Relaxed surfaces of HgGaS2Cl (Cmc21)

Miller indices refer to the conventional cell with roughly a = 3.7 Å, b = 21.9 Å, c = 5.8 Å. A slab's termination, or an adsorbate's site, needn't be the most stable one. Unless it was free, the lattice is the bulk crystal's, which may come from another functional.

A (010) slab (2 Cl, 2 Ga, 2 Hg and 4 S atoms), relaxed in r2SCAN+rVV10:
10
Lattice="3.7355 0 0 0 5.8129 0 0 0 22.9905" pbc="T T F"
Cl 0 4.536 7.03
S 1.868 1.699 8.241
Ga 0 3.024 8.564
Hg 1.868 0.001 9.991
S 0 4.158 10.549
S 1.868 1.252 12.442
Hg 0 2.908 12.999
Ga 1.868 0.117 14.426
S 0 4.606 14.75
Cl 1.868 1.63 15.961

A (010) slab (4 Cl, 4 Ga, 4 Hg and 8 S atoms), relaxed in r2SCAN+rVV10 with the first 12 atoms held:
20
Lattice="3.7355 0 0 0 5.8129 0 0 0 33.9389" pbc="T T F"
S 0 4.153 10.552
S 1.868 1.247 12.439
Hg 0 2.907 12.991
Ga 1.868 0.101 14.42
S 0 4.595 14.755
Cl 1.868 1.663 15.921
Cl 1.868 4.569 18.018
S 0 1.688 19.184
Ga 1.868 3.007 19.519
Hg 0 0.001 20.948
S 1.868 4.153 21.5
S 0 1.247 23.387
Cl 0 4.526 7.04
S 1.868 1.687 8.244
Ga 0 3.011 8.571
Hg 1.868 5.81 10.001
Hg 1.868 2.903 23.938
Ga 0 0.105 25.367
S 1.868 4.593 25.695
Cl 0 1.62 26.899
